Relaxed structures from a DFT study of Au on Si's site at the 30° Shockley partial in Si (Fd-3m)

They can include metastable forms and reference structures, such as a clean host or a free molecule. Learned potentials proposed many of the starting structures, and made any amorphous part.

The defect in the perfect supercell (AuSi575, net moment 1 μB), relaxed in r2SCAN:
576
Lattice="20.0042 -18.8602 0 20.0042 18.8602 0 0 0 15.3993" pbc="T T T"
Si 22.223 -15.721 0
Si 22.226 -13.363 0.002
Si 17.782 -12.575 -0.001
Si 24.45 -12.576 0.006
Si 17.783 -10.217 0.001
Si 24.451 -10.218 0.008
Si 13.337 -9.43 -0.002
Si 20.007 -9.431 0.003
Si 26.674 -9.431 0.014
Si 13.337 -7.072 0
Si 20.006 -7.073 0.004
Si 26.648 -7.075 0.019
Si 8.89 -6.286 -0.002
Si 15.56 -6.287 0.002
Si 22.228 -6.286 0.005
Si 28.864 -6.278 0.046
Si 8.889 -3.929 -0.001
Si 15.559 -3.93 0.003
Si 22.226 -3.929 0.002
Si 11.112 -3.144 0.001
Si 17.782 -3.146 0.003
Si 24.448 -3.141 0
Si 11.113 -0.787 0.003
Si 17.782 -0.789 0.004
Si 24.448 -0.784 -0.001
Si 6.665 -0.003 0.001
Si 13.336 -0.003 0.005
Si 20.004 -0.002 0.002
Si 6.665 2.354 0.004
Si 13.336 2.354 0.008
Si 20.005 2.356 0.003
Si 8.888 3.136 0.007
Si 15.562 3.134 0.007
Si 22.227 3.143 0
Si 8.889 5.491 0.011
Si 15.563 5.489 0.013
Si 22.227 5.501 0.001
Si 11.111 6.269 0.017
Si 17.784 6.28 0.006
Si 11.119 8.621 0.029
Si 17.785 8.637 0.007
Si 20.006 9.427 0.002
Si 13.332 11.605 0.027
Si 20.004 11.785 -0.001
Si 13.372 9.307 0.077
Si 18.89 -15.72 1.921
Si 18.892 -13.362 1.923
Si 25.56 -13.363 1.931
Si 14.448 -12.574 1.92
Si 21.115 -12.576 1.927
Si 14.449 -10.216 1.923
Si 21.117 -10.218 1.929
Si 27.783 -10.222 1.939
Si 10.003 -9.429 1.922
Si 16.672 -9.431 1.926
Si 23.339 -9.431 1.933
Si 10.003 -7.072 1.923
Si 16.671 -7.073 1.927
Si 23.33 -7.074 1.935
Si 30.004 -7.084 1.945
Si 12.225 -6.287 1.925
Si 18.894 -6.288 1.929
Si 25.549 -6.284 1.944
Si 32.234 -6.328 1.904
Si 32.227 -3.963 1.865
Si 5.553 -3.928 1.921
Si 12.224 -3.93 1.926
Si 18.893 -3.931 1.929
Si 25.559 -3.927 1.925
Si 34.441 -3.158 1.899
Si 7.776 -3.144 1.924
Si 14.447 -3.145 1.928
Si 21.115 -3.144 1.928
Si 27.781 -3.139 1.92
Si 1.104 -0.79 1.918
Si 7.777 -0.788 1.926
Si 14.447 -0.788 1.93
Si 21.115 -0.787 1.927
Si 27.782 -0.783 1.918
Si 34.445 -0.797 1.906
Si 3.328 -0.003 1.922
Si 10 -0.004 1.929
Si 16.671 -0.005 1.93
Si 23.337 0.001 1.924
Si 30.006 -0.004 1.903
Si 36.667 -0.007 1.912
Si 3.331 2.354 1.925
Si 10 2.352 1.932
Si 16.672 2.351 1.934
Si 23.338 2.358 1.924
Si 30.006 2.357 1.911
Si 36.671 2.352 1.916
Si 5.554 3.14 1.928
Si 12.224 3.133 1.936
Si 18.893 3.14 1.93
Si 25.56 3.146 1.921
Si 32.228 3.142 1.913
Si 12.227 5.487 1.942
Si 18.895 5.497 1.931
Si 25.561 5.503 1.922
Si 32.229 5.5 1.918
Si 7.778 6.281 1.935
Si 21.116 6.286 1.926
Si 27.783 6.291 1.919
Si 21.116 8.643 1.926
Si 27.784 8.648 1.921
Si 10.001 9.419 1.944
Si 16.674 9.416 1.936
Si 23.338 9.431 1.923
Si 16.659 11.775 1.915
Si 23.337 11.788 1.922
Si 18.884 12.566 1.919
Si 25.559 12.575 1.922
Si 18.876 14.924 1.908
Si 21.102 15.712 1.915
Si 14.464 6.231 1.963
Si 14.477 8.568 1.99
Si 20.002 -16.505 3.846
Si 22.225 -15.719 3.85
Si 15.559 -13.361 3.845
Si 17.782 -12.575 3.848
Si 11.114 -10.215 3.846
Si 13.337 -9.43 3.848
Si 13.337 -7.072 3.85
Si 8.891 -6.286 3.848
Si 8.889 -3.929 3.849
Si 28.896 -3.932 3.841
Si 35.555 -3.936 3.829
Si 31.122 -3.161 3.802
Si 4.439 -3.144 3.845
Si 24.449 -3.142 3.85
Si 4.442 -0.787 3.847
Si 24.449 -0.785 3.848
Si 31.118 -0.798 3.823
Si 37.781 -0.79 3.838
Si 26.671 0.003 3.844
Si 33.338 -0.005 3.831
Si 26.672 2.36 3.844
Si 33.339 2.354 3.837
Si 22.226 3.144 3.849
Si 28.895 3.145 3.836
Si 35.562 3.141 3.841
Si 28.895 5.503 3.841
Si 24.449 6.289 3.847
Si 31.118 6.288 3.843
Si 24.45 8.646 3.847
Si 26.671 9.435 3.845
Si 20.001 11.785 3.846
Si 26.672 11.791 3.845
Si 15.553 12.566 3.841
Si 22.223 12.573 3.845
Si 22.219 14.93 3.841
Si 17.773 15.712 3.836
Si 19.999 18.857 3.843
Si 22.227 -13.361 3.852
Si 24.449 -12.575 3.856
Si 17.783 -10.218 3.85
Si 24.45 -10.218 3.858
Si 20.006 -9.432 3.854
Si 26.673 -9.432 3.862
Si 20.003 -7.075 3.856
Si 26.672 -7.075 3.861
Si 15.56 -6.287 3.852
Si 22.224 -6.287 3.86
Si 28.895 -6.29 3.866
Si 15.558 -3.93 3.853
Si 22.227 -3.93 3.852
Si 11.112 -3.145 3.852
Si 17.781 -3.146 3.853
Si 11.112 -0.788 3.854
Si 17.781 -0.789 3.856
Si 6.665 -0.002 3.851
Si 13.335 -0.005 3.857
Si 20.003 -0.002 3.852
Si 6.666 2.356 3.853
Si 13.337 2.351 3.861
Si 20.004 2.355 3.854
Si 8.89 3.14 3.857
Si 15.566 3.119 3.87
Si 8.891 5.497 3.86
Si 15.571 5.468 3.883
Si 22.227 5.501 3.85
Si 11.114 6.28 3.864
Si 17.785 6.279 3.859
Si 11.115 8.637 3.869
Si 17.787 8.638 3.86
Si 13.339 9.417 3.872
Si 20.007 9.428 3.854
Si 13.334 11.775 3.853
Si 32.227 -3.93 5.742
Si 30.007 -0.001 5.749
Si 18.892 -15.717 5.771
Si 18.894 -13.36 5.774
Si 25.562 -13.359 5.781
Si 14.448 -12.573 5.77
Si 21.117 -12.574 5.777
Si 14.449 -10.216 5.773
Si 21.118 -10.217 5.779
Si 27.787 -10.216 5.787
Si 10.003 -9.428 5.77
Si 16.672 -9.431 5.776
Si 23.341 -9.43 5.782
Si 10.002 -7.071 5.773
Si 16.671 -7.074 5.778
Si 23.342 -7.073 5.782
Si 30.009 -7.072 5.793
Si 12.225 -6.287 5.775
Si 18.894 -6.289 5.78
Si 25.565 -6.286 5.786
Si 32.23 -6.288 5.78
Si 5.553 -3.928 5.771
Si 12.224 -3.93 5.777
Si 18.893 -3.932 5.778
Si 25.563 -3.929 5.773
Si 7.777 -3.143 5.774
Si 14.447 -3.145 5.779
Si 21.114 -3.144 5.776
Si 27.786 -3.143 5.767
Si 34.449 -3.145 5.755
Si 1.109 -0.786 5.769
Si 7.778 -0.786 5.776
Si 14.447 -0.789 5.782
Si 21.115 -0.787 5.776
Si 27.784 -0.785 5.766
Si 34.449 -0.787 5.758
Si 3.332 0 5.772
Si 10.001 -0.001 5.779
Si 16.672 -0.01 5.785
Si 23.336 0.001 5.772
Si 36.672 -0.001 5.764
Si 16.675 2.344 5.793
Si 3.333 2.357 5.775
Si 10.002 2.357 5.782
Si 23.337 2.359 5.773
Si 30.006 2.358 5.758
Si 36.673 2.357 5.767
Si 5.556 3.143 5.778
Si 12.225 3.141 5.785
Si 18.894 3.139 5.781
Si 25.559 3.147 5.768
Si 32.229 3.144 5.762
Si 12.226 5.499 5.79
Si 18.896 5.497 5.782
Si 25.56 5.504 5.77
Si 32.229 5.502 5.767
Si 7.781 6.287 5.785
Si 14.449 6.282 5.792
Si 21.117 6.286 5.777
Si 27.781 6.296 5.762
Si 14.448 8.642 5.8
Si 21.119 8.643 5.777
Si 27.783 8.651 5.768
Si 10.005 9.43 5.792
Si 16.67 9.429 5.782
Si 23.34 9.431 5.774
Si 16.668 11.786 5.769
Si 23.34 11.789 5.769
Si 18.891 12.573 5.77
Si 25.561 12.576 5.771
Si 18.889 14.931 5.763
Si 21.112 15.717 5.767
Si 20.005 -16.501 7.696
Si 22.228 -15.715 7.7
Si 15.56 -13.357 7.695
Si 22.23 -13.358 7.702
Si 17.784 -12.573 7.698
Si 24.453 -12.572 7.706
Si 11.114 -10.213 7.695
Si 17.785 -10.215 7.701
Si 24.455 -10.214 7.708
Si 13.338 -9.429 7.697
Si 20.008 -9.43 7.704
Si 26.678 -9.427 7.713
Si 13.336 -7.072 7.7
Si 20.009 -7.074 7.705
Si 26.681 -7.069 7.712
Si 8.89 -6.285 7.698
Si 15.559 -6.288 7.702
Si 22.232 -6.287 7.707
Si 28.906 -6.282 7.722
Si 8.889 -3.928 7.699
Si 15.559 -3.931 7.703
Si 22.226 -3.93 7.7
Si 28.896 -3.924 7.694
Si 35.563 -3.925 7.683
Si 4.444 -3.141 7.696
Si 11.112 -3.143 7.702
Si 17.783 -3.149 7.705
Si 24.447 -3.142 7.695
Si 31.117 -3.135 7.665
Si 4.445 -0.784 7.698
Si 11.113 -0.785 7.704
Si 17.784 -0.794 7.707
Si 24.447 -0.784 7.695
Si 31.115 -0.776 7.677
Si 37.785 -0.784 7.689
Si 0 0.002 7.694
Si 6.668 0.002 7.701
Si 13.335 0 7.706
Si 20.005 -0.003 7.702
Si 26.668 0.005 7.689
Si 33.339 0.005 7.682
Si 6.669 2.359 7.703
Si 13.336 2.358 7.71
Si 20.006 2.355 7.704
Si 26.67 2.363 7.691
Si 33.34 2.362 7.687
Si 8.892 3.146 7.707
Si 15.559 3.143 7.712
Si 22.228 3.143 7.7
Si 35.563 3.146 7.692
Si 28.888 3.163 7.674
Si 8.893 5.504 7.71
Si 15.559 5.503 7.717
Si 22.229 5.5 7.701
Si 28.891 5.516 7.685
Si 11.116 6.291 7.715
Si 17.783 6.285 7.706
Si 24.451 6.289 7.697
Si 31.118 6.291 7.691
Si 11.116 8.649 7.72
Si 17.783 8.643 7.705
Si 24.451 8.646 7.698
Si 13.338 9.438 7.727
Si 20.006 9.43 7.701
Si 26.673 9.433 7.696
Si 13.339 11.797 7.713
Si 20.012 11.787 7.69
Si 26.672 11.79 7.696
Si 15.562 12.578 7.696
Si 22.232 12.575 7.693
Si 22.226 14.933 7.693
Si 17.781 15.719 7.688
Si 18.895 -15.714 9.621
Si 18.896 -13.357 9.623
Si 25.566 -13.355 9.631
Si 14.449 -12.57 9.62
Si 21.119 -12.571 9.627
Si 14.45 -10.214 9.623
Si 21.122 -10.214 9.629
Si 27.793 -10.209 9.638
Si 10.003 -9.429 9.621
Si 16.673 -9.43 9.625
Si 23.346 -9.427 9.633
Si 10.002 -7.071 9.623
Si 16.672 -7.073 9.627
Si 23.347 -7.071 9.633
Si 12.225 -6.287 9.625
Si 18.895 -6.289 9.629
Si 25.572 -6.281 9.636
Si 5.555 -3.927 9.622
Si 12.224 -3.93 9.626
Si 18.895 -3.933 9.629
Si 25.557 -3.924 9.62
Si 32.226 -3.902 9.594
Si 7.778 -3.142 9.624
Si 14.447 -3.145 9.627
Si 21.116 -3.144 9.626
Si 27.775 -3.134 9.613
Si 34.453 -3.133 9.605
Si 1.112 -0.783 9.619
Si 7.779 -0.784 9.626
Si 14.447 -0.788 9.63
Si 21.117 -0.787 9.626
Si 27.779 -0.775 9.613
Si 34.452 -0.777 9.608
Si 3.334 0.003 9.623
Si 10.002 0.002 9.629
Si 16.671 -0.005 9.629
Si 23.338 0.001 9.622
Si 29.987 0.049 9.578
Si 36.675 0.005 9.614
Si 3.336 2.36 9.625
Si 10.003 2.36 9.632
Si 16.672 2.352 9.632
Si 23.339 2.358 9.623
Si 29.996 2.393 9.596
Si 36.676 2.362 9.617
Si 5.559 3.147 9.628
Si 12.225 3.148 9.636
Si 18.894 3.141 9.628
Si 25.561 3.147 9.618
Si 32.228 3.152 9.611
Si 12.226 5.508 9.642
Si 18.895 5.498 9.629
Si 25.561 5.504 9.621
Si 32.23 5.507 9.617
Si 7.785 6.293 9.636
Si 14.448 6.295 9.645
Si 21.117 6.286 9.625
Si 27.783 6.291 9.617
Si 21.118 8.644 9.625
Si 27.784 8.648 9.62
Si 10.011 9.442 9.647
Si 16.674 9.432 9.633
Si 23.339 9.431 9.622
Si 16.695 11.788 9.605
Si 23.338 11.789 9.621
Si 18.911 12.577 9.615
Si 25.561 12.575 9.622
Si 18.894 14.935 9.614
Si 21.116 15.72 9.618
Si 30.023 -7.06 9.654
Si 32.242 -6.259 9.654
Si 14.448 8.66 9.655
Si 20.006 -16.499 11.546
Si 22.229 -15.713 11.549
Si 15.561 -13.354 11.545
Si 17.785 -12.571 11.548
Si 11.114 -10.214 11.546
Si 13.337 -9.429 11.548
Si 13.337 -7.072 11.549
Si 8.89 -6.286 11.548
Si 8.889 -3.929 11.549
Si 28.888 -3.905 11.537
Si 35.566 -3.916 11.53
Si 4.443 -3.142 11.547
Si 24.448 -3.141 11.548
Si 31.075 -3.032 11.457
Si 4.444 -0.784 11.548
Si 24.449 -0.783 11.547
Si 37.787 -0.78 11.54
Si 31.094 -0.703 11.495
Si 0.001 0.004 11.544
Si 26.67 0.006 11.542
Si 33.337 0.014 11.529
Si 26.671 2.363 11.543
Si 33.342 2.369 11.536
Si 22.227 3.143 11.549
Si 35.565 3.15 11.541
Si 28.892 3.151 11.538
Si 22.228 5.501 11.55
Si 28.894 5.507 11.543
Si 24.45 6.288 11.546
Si 31.118 6.289 11.543
Si 24.45 8.646 11.547
Si 20.007 9.429 11.55
Si 26.672 9.432 11.546
Si 20.006 11.786 11.547
Si 26.672 11.789 11.547
Si 15.608 12.589 11.536
Si 22.227 12.574 11.547
Si 22.224 14.932 11.545
Si 17.785 15.724 11.538
Si 22.232 -13.355 11.552
Si 24.456 -12.568 11.556
Si 17.785 -10.214 11.55
Si 24.461 -10.209 11.559
Si 20.008 -9.43 11.553
Si 26.689 -9.42 11.565
Si 20.007 -7.073 11.553
Si 26.692 -7.061 11.566
Si 15.56 -6.287 11.551
Si 22.23 -6.286 11.554
Si 28.929 -6.263 11.587
Si 15.559 -3.93 11.552
Si 22.227 -3.928 11.551
Si 11.112 -3.144 11.551
Si 17.782 -3.146 11.552
Si 11.113 -0.787 11.553
Si 17.783 -0.789 11.553
Si 6.668 0.003 11.551
Si 13.336 -0.002 11.554
Si 20.005 -0.002 11.551
Si 6.67 2.361 11.553
Si 13.336 2.356 11.557
Si 20.006 2.356 11.552
Si 8.894 3.149 11.557
Si 15.561 3.136 11.556
Si 8.898 5.509 11.56
Si 15.563 5.493 11.559
Si 11.12 6.304 11.568
Si 17.784 6.283 11.554
Si 17.786 8.64 11.555
Si 11.124 8.669 11.576
Si 13.344 9.469 11.597
Si 13.403 11.833 11.551
Si 32.156 -3.858 13.311
Si 34.413 -3.152 13.435
Si 18.892 -15.717 13.471
Si 18.894 -13.359 13.473
Si 25.565 -13.356 13.481
Si 14.448 -12.572 13.47
Si 21.118 -12.573 13.476
Si 14.449 -10.215 13.473
Si 21.12 -10.216 13.478
Si 27.797 -10.207 13.492
Si 10.002 -9.429 13.471
Si 16.672 -9.43 13.475
Si 23.344 -9.428 13.481
Si 10.002 -7.072 13.473
Si 16.672 -7.073 13.476
Si 23.341 -7.071 13.479
Si 12.225 -6.287 13.475
Si 18.895 -6.288 13.478
Si 25.564 -6.282 13.483
Au 32.273 -6.232 13.549
Si 5.554 -3.928 13.472
Si 12.224 -3.93 13.476
Si 18.893 -3.931 13.477
Si 25.558 -3.924 13.474
Si 7.777 -3.143 13.474
Si 14.447 -3.145 13.477
Si 21.115 -3.144 13.476
Si 27.778 -3.135 13.468
Si 1.108 -0.787 13.469
Si 7.778 -0.786 13.475
Si 14.447 -0.788 13.479
Si 21.116 -0.786 13.476
Si 27.78 -0.778 13.467
Si 34.444 -0.787 13.453
Si 3.332 0 13.473
Si 10.001 -0.001 13.478
Si 16.671 -0.005 13.478
Si 23.338 0.001 13.473
Si 30.001 0.012 13.457
Si 36.669 0 13.462
Si 3.334 2.359 13.475
Si 10.002 2.356 13.48
Si 16.672 2.352 13.481
Si 23.338 2.358 13.473
Si 30.003 2.367 13.465
Si 36.673 2.359 13.466
Si 5.558 3.145 13.478
Si 12.225 3.141 13.482
Si 18.894 3.14 13.478
Si 25.56 3.146 13.47
Si 32.228 3.146 13.464
Si 12.227 5.499 13.487
Si 18.895 5.497 13.479
Si 25.561 5.503 13.471
Si 32.229 5.503 13.468
Si 7.787 6.291 13.486
Si 14.454 6.273 13.484
Si 21.117 6.286 13.475
Si 27.783 6.291 13.469
Si 14.458 8.627 13.498
Si 21.117 8.643 13.475
Si 27.783 8.648 13.471
Si 16.676 9.422 13.48
Si 23.339 9.431 13.473
Si 10.026 9.454 13.512
Si 16.674 11.779 13.476
Si 23.338 11.788 13.472
Si 18.894 12.57 13.473
Si 25.56 12.575 13.472
Si 18.885 14.928 13.465
Si 21.109 15.716 13.469
Si 29.982 -7.049 13.55
Si 31.119 -3.165 15.332
Si 19.999 -16.509 15.395
Si 15.559 -13.361 15.395
Si 11.114 -10.214 15.396
Si 35.518 -3.962 15.364
Si 28.889 -3.922 15.392
Si 4.441 -3.144 15.396
Si 4.442 -0.787 15.397
Si 31.114 -0.796 15.372
Si 37.772 -0.8 15.386
Si 26.67 0.004 15.394
Si 33.335 -0.006 15.38
Si 26.671 2.361 15.395
Si 33.338 2.354 15.387
Si 28.892 3.15 15.391
Si 35.561 3.141 15.392
Si 28.894 5.506 15.394
Si 24.449 6.288 15.397
Si 31.118 6.288 15.393
Si 24.45 8.645 15.398
Si 26.672 9.432 15.396
Si 26.672 11.789 15.397
Si 15.517 12.533 15.385
Si 22.226 12.573 15.397
Si 22.222 14.93 15.394
Si 17.747 15.697 15.38
Si 19.993 18.851 15.392
